Relaxed crystal structures

Mn3HF5 (Cmmm), relaxed in r2SCAN+U:
{"group": "Cmmm", "cell": {"a": 6.747, "b": 6.961, "c": 9.758}, "sites": [["Mn", "2a", 0, 0, 0], ["Mn", "4k", 0, 0, 0.3323], ["Mn", "2c", 0.5, 0, 0.5], ["Mn", "4l", 0, 0.5, 0.151], ["H", "4g", 0.3041, 0, 0], ["F", "8o", 0.3073, 0, 0.3269], ["F", "4j", 0, 0.1965, 0.5], ["F", "8n", 0, 0.1973, 0.1638]]}

Mn2HF3 (P2/m), relaxed in r2SCAN+U:
{"group": "P2/m", "cell": {"a": 9.609, "b": 3.23, "c": 4.796, "beta": 93.27}, "sites": [["Mn", "1a", 0, 0, 0], ["Mn", "1d", 0.5, 0, 0], ["Mn", "2n", 0.2351, 0.5, 0.4641], ["H", "2m", 0.1489, 0, 0.288], ["F", "2m", 0.6587, 0, 0.32], ["F", "2n", 0.3972, 0.5, 0.1888], ["F", "2n", 0.0942, 0.5, 0.7902]]}

Mn2HF3 (C2/m), relaxed in r2SCAN+U:
{"group": "C2/m", "cell": {"a": 9.673, "b": 6.513, "c": 4.847, "beta": 92}, "sites": [["Mn", "2a", 0, 0, 0], ["Mn", "2b", 0, 0.5, 0], ["Mn", "4f", 0.25, 0.25, 0.5], ["H", "4i", 0.1528, 0, 0.3058], ["F", "4i", 0.1499, 0.5, 0.3084], ["F", "8j", 0.0995, 0.2485, 0.805]]}

Mn2HF3 (P-3m1), relaxed in r2SCAN+U:
{"group": "P-3m1", "cell": {"a": 6.177, "c": 4.686}, "sites": [["Mn", "3e", 0.5, 0, 0], ["Mn", "1b", 0, 0, 0.5], ["H", "2d", "1/3", "2/3", 0.8286], ["F", "6i", 0.1651, 0.8349, 0.2474]]}

Mn2HF3 (P4/nmm), relaxed in r2SCAN+U:
{"group": "P4/nmm", "origin": 2, "cell": {"a": 3.603, "c": 10.094}, "sites": [["H", "2a", 0.75, 0.25, 0], ["Mn", "2c", 0.25, 0.25, 0.1078], ["F", "4f", 0.75, 0.25, 0.2412], ["Mn", "2c", 0.25, 0.25, 0.6295], ["F", "2b", 0.75, 0.25, 0.5]]}

Mn2HF3 (C222), relaxed in r2SCAN+U:
{"group": "C222", "cell": {"a": 5.716, "b": 10.313, "c": 5.714}, "sites": [["Mn", "2a", 0, 0, 0], ["Mn", "2c", 0.5, 0, 0.5], ["Mn", "4k", 0.25, 0.25, 0.2269], ["H", "4g", 0, 0.2021, 0], ["F", "4h", 0, 0.7106, 0.5], ["F", "8l", 0.2524, 0.0433, 0.2471]]}

Mn2HF3 (P42/m), relaxed in r2SCAN+U:
{"group": "P4_2/m", "cell": {"a": 9.568, "c": 3.232}, "sites": [["Mn", "4j", 0.0032, 0.226, 0], ["Mn", "4j", 0.5007, 0.2434, 0], ["H", "4j", 0.143, 0.9118, 0], ["F", "4j", 0.3375, 0.0961, 0], ["F", "4j", 0.1463, 0.3924, 0], ["F", "4j", 0.6549, 0.4005, 0]]}

Mn2HF3 (P2/m), relaxed in r2SCAN+U:
{"group": "P2/m", "cell": {"a": 4.75, "b": 3.232, "c": 19.294, "beta": 90}, "sites": [["Mn", "1a", 0, 0, 0], ["Mn", "2n", 0.5081, 0.5, 0.1336], ["Mn", "2m", 0.008, 0, 0.2349], ["Mn", "2n", 0.5006, 0.5, 0.3686], ["Mn", "1c", 0, 0, 0.5], ["H", "2m", 0.6916, 0, 0.1723], ["H", "2n", 0.1919, 0.5, 0.1963], ["F", "2m", 0.3076, 0, 0.0784], ["F", "2n", 0.8017, 0.5, 0.052], ["F", "2m", 0.298, 0, 0.3173], ["F", "2n", 0.8058, 0.5, 0.2897], ["F", "2m", 0.7, 0, 0.4197], ["F", "2n", 0.2015, 0.5, 0.4491]]}

Mn2HF3 (P21/c), relaxed in r2SCAN+U:
{"group": "P2_1/c", "cell": {"a": 10.773, "b": 4.851, "c": 5.83, "beta": 97.33}, "sites": [["Mn", "2a", 0, 0, 0], ["Mn", "4e", 0.2379, 0.0176, 0.7455], ["Mn", "2d", 0.5, 0, 0.5], ["H", "4e", 0.0703, 0.3036, 0.2318], ["F", "4e", 0.3216, 0.3091, 0.9731], ["F", "4e", 0.5803, 0.3174, 0.7198], ["F", "4e", 0.8268, 0.3081, 0.4712]]}

Mn2HF3 (P21/c), relaxed in r2SCAN:
{"group": "P2_1/c", "cell": {"a": 10.678, "b": 4.832, "c": 5.8, "beta": 97.11}, "sites": [["Mn", "2a", 0, 0, 0], ["Mn", "4e", 0.236, 0.0197, 0.7459], ["Mn", "2d", 0.5, 0, 0.5], ["H", "4e", 0.0692, 0.3029, 0.2331], ["F", "4e", 0.3207, 0.309, 0.973], ["F", "4e", 0.5808, 0.3177, 0.7188], ["F", "4e", 0.827, 0.3078, 0.47]]}

Mn2HF3 (Cmcm), relaxed in r2SCAN+U:
{"group": "Cmcm", "cell": {"a": 6.96, "b": 6.588, "c": 6.47}, "sites": [["Mn", "4a", 0, 0, 0], ["Mn", "4c", 0, 0.4671, 0.25], ["H", "4c", 0, 0.1814, 0.25], ["F", "4c", 0, 0.7907, 0.25], ["F", "8e", 0.3025, 0, 0]]}

Mn5H2F8 (C2/m), relaxed in r2SCAN+U:
{"group": "C2/m", "cell": {"a": 24.8, "b": 3.244, "c": 4.897, "beta": 91.37}, "sites": [["Mn", "2a", 0, 0, 0], ["Mn", "4i", 0.5995, 0, 0.5125], ["Mn", "4i", 0.2002, 0, 0.0321], ["H", "4i", 0.7356, 0, 0.1875], ["F", "4i", 0.5402, 0, 0.1972], ["F", "4i", 0.0593, 0, 0.6986], ["F", "4i", 0.1399, 0, 0.3231], ["F", "4i", 0.6586, 0, 0.8259]]}

Mn2HF3 (P42/m), relaxed in r2SCAN:
{"group": "P4_2/m", "cell": {"a": 9.51, "c": 3.205}, "sites": [["Mn", "4j", 0.0043, 0.2228, 0], ["Mn", "4j", 0.5004, 0.2425, 0], ["H", "4j", 0.1417, 0.9137, 0], ["F", "4j", 0.336, 0.0969, 0], ["F", "4j", 0.1454, 0.3909, 0], ["F", "4j", 0.6547, 0.4, 0]]}
